Relaxed structures from a DFT study of the etch step (*Si)2(*SiF)SiF → the surface without it + SiF2(g) (SiF2 leaving, with its neighbour's F; once the site has reacted with 1 F2) on bare Si(100), with buckled dimers (p(2×2))

They can include metastable forms and reference structures, such as a clean host or a free molecule. Learned potentials proposed many of the starting structures, and made any amorphous part.

A slab (H16Si56), relaxed in r2SCAN+rVV10 with the first 32 atoms held:
72
Lattice="10.8715 0 0 0 10.8715 0 0 0 22.5" pbc="T T F"
H 0.814 0.797 6.007
H 6.227 0.815 6
H 1.92 1.904 6.007
H 7.338 1.927 6
H 3.515 3.532 6.007
H 8.969 3.509 6
H 4.622 4.638 6.007
H 10.08 4.62 6
H 6.25 6.233 6.007
H 0.791 6.251 6
H 7.356 7.339 6.007
H 1.903 7.362 6
H 3.533 8.945 6
H 8.951 8.968 6.007
H 4.644 10.056 6
H 10.057 10.074 6.007
Si 0 0 6.928
Si 5.436 0 6.928
Si 2.718 2.718 6.928
Si 8.154 2.718 6.928
Si 0 5.436 6.928
Si 5.436 5.436 6.928
Si 2.718 8.154 6.928
Si 8.154 8.154 6.928
Si 4.077 1.359 8.287
Si 9.513 1.359 8.287
Si 1.359 4.077 8.287
Si 6.795 4.077 8.287
Si 4.077 6.795 8.287
Si 9.513 6.795 8.287
Si 1.359 9.513 8.287
Si 6.795 9.513 8.287
Si 8.144 0.009 9.645
Si 5.483 2.67 9.642
Si 10.824 2.766 9.642
Si 2.709 5.445 9.645
Si 8.163 5.427 9.646
Si 0.048 8.106 9.642
Si 5.388 8.201 9.642
Si 2.727 10.862 9.645
Si 1.335 1.384 10.899
Si 4.101 4.052 10.899
Si 6.771 6.819 10.901
Si 9.538 9.489 10.9
Si 6.818 1.337 11.101
Si 9.49 4.099 11.101
Si 1.38 6.771 11.101
Si 4.055 9.535 11.101
Si 0.002 0 12.225
Si 2.718 2.718 12.225
Si 5.435 5.435 12.226
Si 8.154 8.155 12.227
Si 5.434 0.001 12.508
Si 8.154 2.717 12.51
Si 0.001 5.435 12.509
Si 2.717 8.154 12.507
Si 9.665 1.36 13.759
Si 4.077 1.512 13.761
Si 1.358 3.923 13.76
Si 6.642 4.074 13.76
Si 4.226 6.794 13.761
Si 9.514 6.945 13.761
Si 6.794 9.363 13.761
Si 1.208 9.513 13.761
Si 2.017 0.701 14.498
Si 3.418 4.734 14.495
Si 7.453 6.135 14.488
Si 8.855 10.171 14.491
Si 0.444 2.273 15.22
Si 4.991 3.162 15.22
Si 5.883 7.705 15.212
Si 10.426 8.6 15.216

A slab (F2H16Si56), relaxed in r2SCAN+rVV10 with the first 32 atoms held:
74
Lattice="10.8715 0 0 0 10.8715 0 0 0 22.5" pbc="T T F"
H 0.814 0.797 6.007
H 6.227 0.815 6
H 1.92 1.904 6.007
H 7.338 1.927 6
H 3.515 3.532 6.007
H 8.969 3.509 6
H 4.622 4.638 6.007
H 10.08 4.62 6
H 6.25 6.233 6.007
H 0.791 6.251 6
H 7.356 7.339 6.007
H 1.903 7.362 6
H 3.533 8.945 6
H 8.951 8.968 6.007
H 4.644 10.056 6
H 10.057 10.074 6.007
Si 0 0 6.928
Si 5.436 0 6.928
Si 2.718 2.718 6.928
Si 8.154 2.718 6.928
Si 0 5.436 6.928
Si 5.436 5.436 6.928
Si 2.718 8.154 6.928
Si 8.154 8.154 6.928
Si 4.077 1.359 8.287
Si 9.513 1.359 8.287
Si 1.359 4.077 8.287
Si 6.795 4.077 8.287
Si 4.077 6.795 8.287
Si 9.513 6.795 8.287
Si 1.359 9.513 8.287
Si 6.795 9.513 8.287
Si 8.144 0.007 9.647
Si 5.477 2.683 9.645
Si 10.826 2.764 9.64
Si 2.711 5.445 9.646
Si 8.172 5.417 9.641
Si 0.034 8.113 9.646
Si 5.392 8.198 9.639
Si 2.725 10.864 9.646
Si 1.333 1.384 10.903
Si 4.104 4.069 10.922
Si 6.778 6.81 10.884
Si 9.519 9.485 10.924
Si 6.819 1.347 11.088
Si 9.498 4.092 11.104
Si 1.372 6.77 11.088
Si 4.058 9.532 11.093
Si 10.869 0.003 12.235
Si 2.718 2.717 12.234
Si 5.479 5.43 12.234
Si 8.157 8.109 12.233
Si 5.431 0.017 12.486
Si 8.154 2.711 12.508
Si 0.008 5.436 12.51
Si 2.702 8.159 12.486
Si 4.167 6.754 13.72
Si 6.836 9.423 13.719
Si 9.669 1.368 13.773
Si 4.08 1.508 13.762
Si 1.353 3.918 13.77
Si 6.686 4.104 13.756
Si 9.486 6.907 13.756
Si 1.21 9.514 13.759
Si 2.025 0.696 14.501
Si 3.432 4.675 14.486
Si 8.911 10.162 14.488
Si 7.708 5.883 14.914
Si 6.001 7.589 14.944
Si 0.452 2.268 15.226
Si 5.03 3.151 15.193
Si 10.437 8.565 15.189
F 8.086 5.506 16.432
F 5.612 7.982 16.454

A slab (F2H16Si56), relaxed in r2SCAN+rVV10 with the first 32 atoms held:
74
Lattice="10.8715 0 0 0 10.8715 0 0 0 22.5" pbc="T T F"
H 0.814 0.797 6.007
H 6.227 0.815 6
H 1.92 1.904 6.007
H 7.338 1.927 6
H 3.515 3.532 6.007
H 8.969 3.509 6
H 4.622 4.638 6.007
H 10.08 4.62 6
H 6.25 6.233 6.007
H 0.791 6.251 6
H 7.356 7.339 6.007
H 1.903 7.362 6
H 3.533 8.945 6
H 8.951 8.968 6.007
H 4.644 10.056 6
H 10.057 10.074 6.007
Si 0 0 6.928
Si 5.436 0 6.928
Si 2.718 2.718 6.928
Si 8.154 2.718 6.928
Si 0 5.436 6.928
Si 5.436 5.436 6.928
Si 2.718 8.154 6.928
Si 8.154 8.154 6.928
Si 4.077 1.359 8.287
Si 9.513 1.359 8.287
Si 1.359 4.077 8.287
Si 6.795 4.077 8.287
Si 4.077 6.795 8.287
Si 9.513 6.795 8.287
Si 1.359 9.513 8.287
Si 6.795 9.513 8.287
Si 8.147 0.005 9.647
Si 5.474 2.679 9.641
Si 10.851 2.755 9.644
Si 8.163 5.419 9.641
Si 2.694 5.46 9.644
Si 0.038 8.117 9.646
Si 5.394 8.182 9.64
Si 2.729 10.865 9.647
Si 1.351 1.373 10.937
Si 4.075 4.058 10.893
Si 6.773 6.797 10.917
Si 9.539 9.5 10.923
Si 6.811 1.342 11.086
Si 9.51 4.099 11.072
Si 1.369 6.792 11.108
Si 4.052 9.515 11.076
Si 5.365 5.454 12.236
Si 8.142 8.156 12.238
Si 0 0 12.262
Si 2.702 2.776 12.267
Si 8.208 2.686 12.462
Si 10.863 5.43 12.498
Si 2.697 8.192 12.513
Si 5.444 10.843 12.465
Si 3.958 1.326 13.715
Si 6.787 4.122 13.697
Si 9.702 1.399 13.791
Si 1.33 3.948 13.781
Si 4.175 6.811 13.756
Si 9.514 6.939 13.758
Si 6.792 9.37 13.756
Si 1.244 9.598 13.776
Si 4.766 3.342 14.452
Si 7.42 6.228 14.485
Si 8.844 10.222 14.472
Si 3.114 5.028 14.864
Si 2.074 0.603 14.977
Si 10.409 8.642 15.122
Si 5.823 7.749 15.205
Si 0.413 2.342 15.289
F 2.629 0.145 16.42
F 2.907 5.267 16.437

A slab (F2H16Si56), relaxed in r2SCAN+rVV10 with the first 32 atoms held:
74
Lattice="10.8715 0 0 0 10.8715 0 0 0 22.5" pbc="T T F"
H 0.814 0.797 6.007
H 6.227 0.815 6
H 1.92 1.904 6.007
H 7.338 1.927 6
H 3.515 3.532 6.007
H 8.969 3.509 6
H 4.622 4.638 6.007
H 10.08 4.62 6
H 6.25 6.233 6.007
H 0.791 6.251 6
H 7.356 7.339 6.007
H 1.903 7.362 6
H 3.533 8.945 6
H 8.951 8.968 6.007
H 4.644 10.056 6
H 10.057 10.074 6.007
Si 0 0 6.928
Si 5.436 0 6.928
Si 2.718 2.718 6.928
Si 8.154 2.718 6.928
Si 0 5.436 6.928
Si 5.436 5.436 6.928
Si 2.718 8.154 6.928
Si 8.154 8.154 6.928
Si 4.077 1.359 8.287
Si 9.513 1.359 8.287
Si 1.359 4.077 8.287
Si 6.795 4.077 8.287
Si 4.077 6.795 8.287
Si 9.513 6.795 8.287
Si 1.359 9.513 8.287
Si 6.795 9.513 8.287
Si 8.134 0.015 9.647
Si 5.472 2.685 9.643
Si 10.829 2.753 9.634
Si 2.701 5.448 9.64
Si 8.176 5.424 9.648
Si 0.024 8.12 9.646
Si 2.729 10.859 9.641
Si 5.424 8.182 9.652
Si 1.344 1.381 10.902
Si 4.1 4.079 10.909
Si 6.831 6.825 10.944
Si 9.52 9.503 10.924
Si 6.803 1.351 11.094
Si 9.491 4.071 11.086
Si 1.355 6.769 11.081
Si 4.072 9.524 11.069
Si 10.843 0.035 12.224
Si 2.719 2.73 12.232
Si 5.48 5.428 12.222
Si 8.18 8.19 12.323
Si 2.735 8.128 12.443
Si 5.413 0.004 12.485
Si 8.144 2.718 12.508
Si 0.014 5.391 12.489
Si 4.048 1.486 13.746
Si 6.674 4.115 13.746
Si 4.177 6.736 13.706
Si 1.294 9.529 13.688
Si 9.625 1.336 13.75
Si 1.336 3.894 13.778
Si 9.415 6.721 13.789
Si 6.81 9.459 13.768
Si 1.971 0.728 14.492
Si 3.405 4.676 14.475
Si 10.26 8.678 14.678
Si 5.996 7.582 14.945
Si 8.624 10.417 14.894
Si 7.642 5.848 14.998
Si 5 3.145 15.139
Si 0.382 2.268 15.229
F 5.522 7.983 16.429
F 8.331 10.742 16.439

A slab (F2H16Si56), relaxed in r2SCAN+rVV10 with the first 32 atoms held:
74
Lattice="10.8715 0 0 0 10.8715 0 0 0 22.5" pbc="T T F"
H 0.814 0.797 6.007
H 6.227 0.815 6
H 1.92 1.904 6.007
H 7.338 1.927 6
H 3.515 3.532 6.007
H 8.969 3.509 6
H 4.622 4.638 6.007
H 10.08 4.62 6
H 6.25 6.233 6.007
H 0.791 6.251 6
H 7.356 7.339 6.007
H 1.903 7.362 6
H 3.533 8.945 6
H 8.951 8.968 6.007
H 4.644 10.056 6
H 10.057 10.074 6.007
Si 0 0 6.928
Si 5.436 0 6.928
Si 2.718 2.718 6.928
Si 8.154 2.718 6.928
Si 0 5.436 6.928
Si 5.436 5.436 6.928
Si 2.718 8.154 6.928
Si 8.154 8.154 6.928
Si 4.077 1.359 8.287
Si 9.513 1.359 8.287
Si 1.359 4.077 8.287
Si 6.795 4.077 8.287
Si 4.077 6.795 8.287
Si 9.513 6.795 8.287
Si 1.359 9.513 8.287
Si 6.795 9.513 8.287
Si 8.137 0.014 9.646
Si 5.475 2.684 9.644
Si 10.831 2.754 9.641
Si 2.707 5.446 9.642
Si 8.173 5.421 9.645
Si 0.027 8.117 9.643
Si 5.409 8.188 9.645
Si 2.727 10.863 9.645
Si 1.337 1.375 10.915
Si 4.099 4.07 10.916
Si 6.803 6.817 10.917
Si 9.518 9.496 10.917
Si 6.811 1.352 11.093
Si 9.494 4.081 11.094
Si 1.363 6.773 11.079
Si 4.07 9.531 11.079
Si 10.842 0.014 12.234
Si 2.721 2.72 12.239
Si 5.478 5.426 12.23
Si 8.161 8.156 12.266
Si 5.427 0.009 12.489
Si 8.158 2.711 12.512
Si 0.016 5.412 12.492
Si 2.719 8.147 12.455
Si 4.161 6.742 13.706
Si 9.465 6.837 13.742
Si 1.275 9.543 13.714
Si 6.853 9.455 13.739
Si 9.636 1.323 13.76
Si 4.079 1.503 13.764
Si 1.347 3.91 13.778
Si 6.674 4.094 13.753
Si 2.009 0.736 14.495
Si 3.421 4.674 14.484
Si 7.642 5.911 14.864
Si 5.975 7.618 14.925
Si 10.333 8.678 14.898
Si 8.657 10.398 14.922
Si 0.409 2.267 15.208
Si 5.021 3.148 15.188
F 5.542 8.001 16.425
F 8.256 10.777 16.431

A slab (F2H16Si56), relaxed in r2SCAN+rVV10 with the first 32 atoms held:
74
Lattice="10.8715 0 0 0 10.8715 0 0 0 25" pbc="T T F"
H 0.814 0.797 6.007
H 6.227 0.815 6
H 1.92 1.904 6.007
H 7.338 1.927 6
H 3.515 3.532 6.007
H 8.969 3.509 6
H 4.622 4.638 6.007
H 10.08 4.62 6
H 6.25 6.233 6.007
H 0.791 6.251 6
H 7.356 7.339 6.007
H 1.903 7.362 6
H 3.533 8.945 6
H 8.951 8.968 6.007
H 4.644 10.056 6
H 10.057 10.074 6.007
Si 0 0 6.928
Si 5.436 0 6.928
Si 2.718 2.718 6.928
Si 8.154 2.718 6.928
Si 0 5.436 6.928
Si 5.436 5.436 6.928
Si 2.718 8.154 6.928
Si 8.154 8.154 6.928
Si 4.077 1.359 8.287
Si 9.513 1.359 8.287
Si 1.359 4.077 8.287
Si 6.795 4.077 8.287
Si 4.077 6.795 8.287
Si 9.513 6.795 8.287
Si 1.359 9.513 8.287
Si 6.795 9.513 8.287
Si 8.144 0.007 9.647
Si 5.477 2.684 9.645
Si 10.826 2.764 9.641
Si 2.71 5.445 9.647
Si 8.172 5.417 9.641
Si 0.034 8.113 9.646
Si 5.392 8.198 9.638
Si 2.725 10.864 9.646
Si 1.333 1.384 10.904
Si 4.103 4.068 10.923
Si 6.779 6.811 10.884
Si 9.521 9.486 10.924
Si 6.819 1.348 11.088
Si 9.498 4.091 11.105
Si 1.37 6.77 11.088
Si 4.057 9.532 11.092
Si 0 0.001 12.237
Si 2.719 2.716 12.237
Si 5.48 5.43 12.232
Si 8.159 8.109 12.232
Si 5.431 0.017 12.484
Si 8.155 2.711 12.51
Si 0.007 5.435 12.511
Si 2.7 8.159 12.485
Si 4.165 6.752 13.716
Si 6.838 9.425 13.716
Si 9.67 1.366 13.774
Si 4.079 1.504 13.765
Si 1.352 3.918 13.773
Si 6.685 4.106 13.757
Si 9.484 6.905 13.758
Si 1.212 9.511 13.764
Si 2.024 0.693 14.504
Si 3.432 4.674 14.487
Si 8.914 10.159 14.49
Si 7.702 5.888 14.917
Si 5.993 7.596 14.94
Si 0.452 2.267 15.229
Si 5.031 3.149 15.192
Si 10.439 8.56 15.192
F 8.079 5.512 16.435
F 5.591 8 16.443

A slab (F2H16Si56), relaxed in r2SCAN+rVV10 with the first 32 atoms held:
74
Lattice="10.8715 0 0 0 10.8715 0 0 0 25" pbc="T T F"
H 0.814 0.797 6.007
H 6.227 0.815 6
H 1.92 1.904 6.007
H 7.338 1.927 6
H 3.515 3.532 6.007
H 8.969 3.509 6
H 4.622 4.638 6.007
H 10.08 4.62 6
H 6.25 6.233 6.007
H 0.791 6.251 6
H 7.356 7.339 6.007
H 1.903 7.362 6
H 3.533 8.945 6
H 8.951 8.968 6.007
H 4.644 10.056 6
H 10.057 10.074 6.007
Si 0 0 6.928
Si 5.436 0 6.928
Si 2.718 2.718 6.928
Si 8.154 2.718 6.928
Si 0 5.436 6.928
Si 5.436 5.436 6.928
Si 2.718 8.154 6.928
Si 8.154 8.154 6.928
Si 4.077 1.359 8.287
Si 9.513 1.359 8.287
Si 1.359 4.077 8.287
Si 6.795 4.077 8.287
Si 4.077 6.795 8.287
Si 9.513 6.795 8.287
Si 1.359 9.513 8.287
Si 6.795 9.513 8.287
Si 2.708 0.01 9.625
Si 10.838 2.75 9.633
Si 8.174 5.427 9.638
Si 5.399 8.197 9.645
Si 5.456 2.694 9.651
Si 2.739 5.444 9.66
Si 0.028 8.121 9.65
Si 8.138 10.854 9.66
Si 1.35 1.393 10.925
Si 6.803 6.826 10.906
Si 4.156 4.115 10.985
Si 9.496 9.448 10.97
Si 4.027 9.551 11.042
Si 6.761 1.307 11.062
Si 9.499 4.072 11.06
Si 1.402 6.802 11.064
Si 10.862 10.86 12.216
Si 2.745 2.752 12.251
Si 5.555 5.478 12.342
Si 8.095 2.692 12.406
Si 0.02 5.452 12.406
Si 8.152 8.088 12.392
Si 2.736 8.196 12.485
Si 5.373 10.837 12.492
Si 9.481 1.251 13.629
Si 1.387 4.033 13.678
Si 4.404 7.013 13.72
Si 3.947 1.417 13.776
Si 6.909 4.154 13.816
Si 9.42 6.618 13.81
Si 6.421 9.097 13.761
Si 1.272 9.615 13.756
Si 8.483 10.062 14.392
Si 3.422 4.984 14.483
Si 4.937 3.3 14.745
Si 10.26 8.598 14.713
Si 0.272 2.348 14.942
Si 2.041 0.633 14.956
Si 8.201 5.353 15.372
Si 9.755 3.781 16.281
F 8.906 2.829 17.246
F 10.741 4.622 17.219

A slab (H16Si55), relaxed in r2SCAN+rVV10 with the first 32 atoms held:
71
Lattice="10.8715 0 0 0 10.8715 0 0 0 25" pbc="T T F"
H 0.814 0.797 6.007
H 6.227 0.815 6
H 1.92 1.904 6.007
H 7.338 1.927 6
H 3.515 3.532 6.007
H 8.969 3.509 6
H 4.622 4.638 6.007
H 10.08 4.62 6
H 6.25 6.233 6.007
H 0.791 6.251 6
H 7.356 7.339 6.007
H 1.903 7.362 6
H 3.533 8.945 6
H 8.951 8.968 6.007
H 4.644 10.056 6
H 10.057 10.074 6.007
Si 0 0 6.928
Si 5.436 0 6.928
Si 2.718 2.718 6.928
Si 8.154 2.718 6.928
Si 0 5.436 6.928
Si 5.436 5.436 6.928
Si 2.718 8.154 6.928
Si 8.154 8.154 6.928
Si 4.077 1.359 8.287
Si 9.513 1.359 8.287
Si 1.359 4.077 8.287
Si 6.795 4.077 8.287
Si 4.077 6.795 8.287
Si 9.513 6.795 8.287
Si 1.359 9.513 8.287
Si 6.795 9.513 8.287
Si 2.702 0.016 9.631
Si 10.845 2.744 9.639
Si 2.727 5.448 9.65
Si 8.176 5.414 9.632
Si 5.383 8.206 9.634
Si 8.141 10.862 9.65
Si 5.467 2.693 9.66
Si 0.025 8.122 9.66
Si 1.337 1.382 10.948
Si 6.781 6.81 10.859
Si 4.128 4.106 10.966
Si 9.484 9.462 10.965
Si 4.026 9.563 11.049
Si 6.8 1.316 11.075
Si 9.517 4.072 11.071
Si 1.401 6.789 11.075
Si 2.736 2.741 12.256
Si 5.506 5.501 12.299
Si 8.091 8.084 12.3
Si 10.848 10.855 12.255
Si 8.159 2.685 12.445
Si 0.033 5.431 12.445
Si 2.747 8.173 12.479
Si 5.416 10.842 12.479
Si 9.494 1.23 13.743
Si 4.076 1.493 13.741
Si 1.491 4.097 13.742
Si 4.509 7.142 13.745
Si 6.448 9.08 13.745
Si 1.225 9.513 13.74
Si 6.845 4.13 13.762
Si 9.459 6.742 13.762
Si 3.626 5.013 14.427
Si 8.575 9.968 14.426
Si 2.154 0.565 14.687
Si 0.545 2.176 14.753
Si 7.539 6.049 14.852
Si 5.025 3.271 14.983
Si 10.316 8.566 14.976

A slab (H16Si55), relaxed in r2SCAN+rVV10 with the first 32 atoms held:
71
Lattice="10.8715 0 0 0 10.8715 0 0 0 25" pbc="T T F"
H 0.814 0.797 6.007
H 6.227 0.815 6
H 1.92 1.904 6.007
H 7.338 1.927 6
H 3.515 3.532 6.007
H 8.969 3.509 6
H 4.622 4.638 6.007
H 10.08 4.62 6
H 6.25 6.233 6.007
H 0.791 6.251 6
H 7.356 7.339 6.007
H 1.903 7.362 6
H 3.533 8.945 6
H 8.951 8.968 6.007
H 4.644 10.056 6
H 10.057 10.074 6.007
Si 0 0 6.928
Si 5.436 0 6.928
Si 2.718 2.718 6.928
Si 8.154 2.718 6.928
Si 0 5.436 6.928
Si 5.436 5.436 6.928
Si 2.718 8.154 6.928
Si 8.154 8.154 6.928
Si 4.077 1.359 8.287
Si 9.513 1.359 8.287
Si 1.359 4.077 8.287
Si 6.795 4.077 8.287
Si 4.077 6.795 8.287
Si 9.513 6.795 8.287
Si 1.359 9.513 8.287
Si 6.795 9.513 8.287
Si 8.151 0.015 9.64
Si 5.491 2.673 9.625
Si 10.821 2.754 9.644
Si 8.175 5.417 9.633
Si 5.378 8.193 9.621
Si 2.692 5.458 9.663
Si 0.059 8.115 9.668
Si 2.723 10.858 9.654
Si 1.309 1.359 10.915
Si 4.07 4.016 10.878
Si 6.775 6.817 10.851
Si 9.533 9.503 10.911
Si 6.821 1.353 11.078
Si 9.492 4.092 11.101
Si 4.072 9.525 11.093
Si 1.388 6.775 11.174
Si 2.677 2.721 12.223
Si 5.501 5.361 12.156
Si 8.06 8.228 12.172
Si 0.009 10.841 12.291
Si 5.448 0.016 12.453
Si 8.194 2.679 12.518
Si 10.788 5.453 12.553
Si 2.825 8.135 12.578
Si 3.953 1.383 13.675
Si 9.199 6.914 13.693
Si 6.823 9.471 13.746
Si 9.721 1.402 13.832
Si 6.559 3.882 13.777
Si 1.376 3.981 13.769
Si 4.468 6.689 13.811
Si 1.163 9.365 13.834
Si 6.92 6.121 14.242
Si 3.518 4.671 14.445
Si 8.861 10.218 14.418
Si 1.913 0.591 14.486
Si 4.91 2.957 15.166
Si 10.25 8.494 15.199
Si 0.515 2.309 15.263

A slab (H16Si55), relaxed in r2SCAN+rVV10 with the first 32 atoms held:
71
Lattice="10.8715 0 0 0 10.8715 0 0 0 25" pbc="T T F"
H 0.814 0.797 6.007
H 6.227 0.815 6
H 1.92 1.904 6.007
H 7.338 1.927 6
H 3.515 3.532 6.007
H 8.969 3.509 6
H 4.622 4.638 6.007
H 10.08 4.62 6
H 6.25 6.233 6.007
H 0.791 6.251 6
H 7.356 7.339 6.007
H 1.903 7.362 6
H 3.533 8.945 6
H 8.951 8.968 6.007
H 4.644 10.056 6
H 10.057 10.074 6.007
Si 0 0 6.928
Si 5.436 0 6.928
Si 2.718 2.718 6.928
Si 8.154 2.718 6.928
Si 0 5.436 6.928
Si 5.436 5.436 6.928
Si 2.718 8.154 6.928
Si 8.154 8.154 6.928
Si 4.077 1.359 8.287
Si 9.513 1.359 8.287
Si 1.359 4.077 8.287
Si 6.795 4.077 8.287
Si 4.077 6.795 8.287
Si 9.513 6.795 8.287
Si 1.359 9.513 8.287
Si 6.795 9.513 8.287
Si 0.012 2.706 9.629
Si 8.199 5.391 9.635
Si 5.416 8.174 9.631
Si 2.751 10.838 9.635
Si 8.117 0.026 9.66
Si 5.449 2.725 9.652
Si 2.692 5.472 9.66
Si 10.864 8.141 9.652
Si 1.387 1.331 10.93
Si 6.807 6.784 10.871
Si 9.559 4.03 11.044
Si 4.105 4.135 10.96
Si 9.455 9.485 10.96
Si 6.782 1.397 11.087
Si 1.321 6.807 11.087
Si 4.08 9.51 11.07
Si 2.757 2.724 12.237
Si 10.865 10.834 12.237
Si 5.501 5.497 12.309
Si 8.094 8.089 12.309
Si 5.419 0.026 12.462
Si 8.176 2.75 12.476
Si 10.84 5.414 12.475
Si 2.691 8.17 12.461
Si 9.517 1.222 13.728
Si 1.494 4.071 13.726
Si 4.008 1.419 13.755
Si 7.119 4.482 13.755
Si 9.107 6.468 13.756
Si 4.141 6.851 13.773
Si 6.739 9.447 13.773
Si 1.296 9.579 13.754
Si 5.009 3.531 14.429
Si 10.054 8.581 14.428
Si 0.724 1.992 14.467
Si 3.305 4.981 14.932
Si 6.031 7.557 14.917
Si 8.606 10.286 14.94
Si 2.281 0.435 15.086

A slab (H18Si55), relaxed in r2SCAN+rVV10 with the first 32 atoms held:
73
Lattice="10.8715 0 0 0 10.8715 0 0 0 25" pbc="T T F"
H 0.814 0.798 6.007
H 6.227 0.815 6
H 1.92 1.904 6.007
H 7.338 1.927 6
H 3.515 3.532 6.007
H 8.969 3.509 6
H 4.622 4.638 6.007
H 10.08 4.62 6
H 6.25 6.233 6.007
H 0.791 6.251 6
H 7.356 7.339 6.007
H 1.903 7.362 6
H 3.533 8.945 6
H 8.951 8.968 6.007
H 4.644 10.056 6
H 10.057 10.074 6.007
Si 0 0 6.928
Si 5.436 0 6.928
Si 2.718 2.718 6.928
Si 8.154 2.718 6.928
Si 0 5.436 6.928
Si 5.436 5.436 6.928
Si 2.718 8.154 6.928
Si 8.154 8.154 6.928
Si 4.077 1.359 8.287
Si 9.513 1.359 8.287
Si 1.359 4.077 8.287
Si 6.795 4.077 8.287
Si 4.077 6.795 8.287
Si 9.513 6.795 8.287
Si 1.359 9.513 8.287
Si 6.795 9.513 8.287
Si 2.713 0.005 9.63
Si 8.126 0.007 9.647
Si 10.862 2.727 9.639
Si 8.179 5.411 9.635
Si 2.712 5.464 9.647
Si 5.402 8.188 9.649
Si 5.457 2.704 9.651
Si 0.015 8.133 9.651
Si 4.107 4.113 10.949
Si 6.797 6.794 10.909
Si 9.477 9.483 10.948
Si 1.353 1.366 10.964
Si 4.038 9.551 11.047
Si 6.783 1.337 11.074
Si 9.53 4.059 11.051
Si 1.381 6.807 11.074
Si 2.75 2.74 12.265
Si 5.457 5.493 12.32
Si 8.097 8.134 12.32
Si 10.851 10.84 12.265
Si 8.157 2.703 12.427
Si 0.015 5.433 12.427
Si 2.731 8.19 12.479
Si 5.4 10.859 12.479
Si 9.453 1.221 13.74
Si 1.496 4.136 13.74
Si 6.857 4.164 13.736
Si 9.425 6.733 13.736
Si 3.994 1.43 13.757
Si 4.442 7.113 13.75
Si 6.475 9.149 13.75
Si 1.288 9.595 13.757
Si 3.523 5.065 14.471
Si 8.523 10.066 14.471
Si 0.663 2.055 14.557
Si 5.015 3.256 14.878
Si 7.5 6.089 14.915
Si 10.334 8.574 14.878
Si 2.239 0.479 15.018
H 5.251 3.022 16.332
H 10.567 8.339 16.332

A slab (H16Si55), relaxed in r2SCAN+rVV10 with the first 32 atoms held:
71
Lattice="10.8715 0 0 0 10.8715 0 0 0 25" pbc="T T F"
H 0.814 0.798 6.007
H 6.227 0.815 6
H 1.92 1.904 6.007
H 7.338 1.927 6
H 3.515 3.532 6.007
H 8.969 3.509 6
H 4.622 4.638 6.007
H 10.08 4.62 6
H 6.25 6.233 6.007
H 0.791 6.251 6
H 7.356 7.339 6.007
H 1.903 7.362 6
H 3.533 8.945 6
H 8.951 8.968 6.007
H 4.644 10.056 6
H 10.057 10.074 6.007
Si 0 0 6.928
Si 5.436 0 6.928
Si 2.718 2.718 6.928
Si 8.154 2.718 6.928
Si 0 5.436 6.928
Si 5.436 5.436 6.928
Si 2.718 8.154 6.928
Si 8.154 8.154 6.928
Si 4.077 1.359 8.287
Si 9.513 1.359 8.287
Si 1.359 4.077 8.287
Si 6.795 4.077 8.287
Si 4.077 6.795 8.287
Si 9.513 6.795 8.287
Si 1.359 9.513 8.287
Si 6.795 9.513 8.287
Si 2.706 0.012 9.63
Si 10.851 2.739 9.639
Si 8.178 5.412 9.634
Si 2.724 5.453 9.648
Si 5.383 8.207 9.633
Si 8.137 10.866 9.648
Si 5.462 2.696 9.66
Si 0.022 8.128 9.66
Si 6.779 6.81 10.858
Si 1.343 1.375 10.952
Si 4.124 4.113 10.966
Si 9.477 9.466 10.966
Si 6.792 1.316 11.072
Si 9.525 4.065 11.068
Si 1.402 6.798 11.073
Si 4.029 9.561 11.051
Si 2.741 2.737 12.263
Si 5.512 5.495 12.299
Si 8.094 8.079 12.298
Si 10.853 10.849 12.263
Si 8.161 2.675 12.434
Si 0.043 5.429 12.434
Si 2.748 8.176 12.486
Si 5.413 10.843 12.485
Si 9.453 1.197 13.749
Si 1.521 4.137 13.749
Si 4.524 7.155 13.746
Si 6.435 9.067 13.746
Si 4.05 1.469 13.758
Si 6.853 4.117 13.753
Si 9.471 6.737 13.752
Si 1.25 9.54 13.758
Si 3.678 5.015 14.41
Si 8.574 9.913 14.41
Si 0.662 2.056 14.457
Si 7.532 6.056 14.812
Si 2.23 0.488 14.877
Si 5.043 3.245 14.974
Si 10.344 8.547 14.974
